Relaxed structures: Sr3Fe2CuO8

In Sr3Fe2CuO8, every Sr atom was replaced by Ca or Ba. Each began in the structure of Sr3Fe2CuO8, and the atoms and the lattice relaxed within its symmetry.

Sr3Fe2CuO8 (Pmmm), spin-polarized, relaxed in PBEsol (Quantum ESPRESSO):
{"group": "Pmmm", "cell": {"a": 3.721, "b": 3.841, "c": 11.424}, "sites": [["Cu", "1h", 0.5, 0.5, 0.5], ["Fe", "2t", 0.5, 0.5, 0.1669], ["O", "1d", 0.5, 0, 0.5], ["O", "1f", 0.5, 0.5, 0], ["O", "2r", 0, 0.5, 0.1687], ["O", "2s", 0.5, 0, 0.1652], ["O", "2t", 0.5, 0.5, 0.3359], ["Sr", "1a", 0, 0, 0], ["Sr", "2q", 0, 0, 0.3263]]}

Ca3Fe2CuO8 (Pmmm), spin-polarized, unstable to distortion according to a learned potential, relaxed in PBEsol (Quantum ESPRESSO):
{"group": "Pmmm", "cell": {"a": 3.602, "b": 3.77, "c": 11.287}, "sites": [["Ca", "1a", 0, 0, 0], ["Ca", "2q", 0, 0, 0.3229], ["Cu", "1h", 0.5, 0.5, 0.5], ["Fe", "2t", 0.5, 0.5, 0.1662], ["O", "1d", 0.5, 0, 0.5], ["O", "1f", 0.5, 0.5, 0], ["O", "2r", 0, 0.5, 0.1701], ["O", "2s", 0.5, 0, 0.1642], ["O", "2t", 0.5, 0.5, 0.3362]]}

Ba3Fe2CuO8 (Pmmm), spin-polarized, relaxed in PBEsol (Quantum ESPRESSO):
{"group": "Pmmm", "cell": {"a": 3.916, "b": 3.923, "c": 11.629}, "sites": [["Ba", "1a", 0, 0, 0], ["Ba", "2q", 0, 0, 0.3303], ["Cu", "1h", 0.5, 0.5, 0.5], ["Fe", "2t", 0.5, 0.5, 0.1679], ["O", "1d", 0.5, 0, 0.5], ["O", "1f", 0.5, 0.5, 0], ["O", "2r", 0, 0.5, 0.1693], ["O", "2s", 0.5, 0, 0.1664], ["O", "2t", 0.5, 0.5, 0.3345]]}

Ba3Fe2CuO8 (Pmmm), held on the lattice of Sr3Fe2CuO8, spin-polarized, relaxed in r2SCAN (VASP):
{"group": "Pmmm", "cell": {"a": 3.761, "b": 3.875, "c": 11.554}, "sites": [["Ba", "1a", 0, 0, 0], ["Ba", "2q", 0, 0, 0.3333], ["Cu", "1h", 0.5, 0.5, 0.5], ["Fe", "2t", 0.5, 0.5, 0.1685], ["O", "1d", 0.5, 0, 0.5], ["O", "1f", 0.5, 0.5, 0], ["O", "2r", 0, 0.5, 0.1699], ["O", "2s", 0.5, 0, 0.1674], ["O", "2t", 0.5, 0.5, 0.3376]]}

Ba3Fe2CuO8 (Pmmm), held on the lattice of Sr3Fe2CuO8, spin-polarized, relaxed in PBEsol (Quantum ESPRESSO):
{"group": "Pmmm", "cell": {"a": 3.721, "b": 3.841, "c": 11.425}, "sites": [["Ba", "1a", 0, 0, 0], ["Ba", "2q", 0, 0, 0.333], ["Cu", "1h", 0.5, 0.5, 0.5], ["Fe", "2t", 0.5, 0.5, 0.1677], ["O", "1d", 0.5, 0, 0.5], ["O", "1f", 0.5, 0.5, 0], ["O", "2r", 0, 0.5, 0.1698], ["O", "2s", 0.5, 0, 0.1667], ["O", "2t", 0.5, 0.5, 0.3359]]}
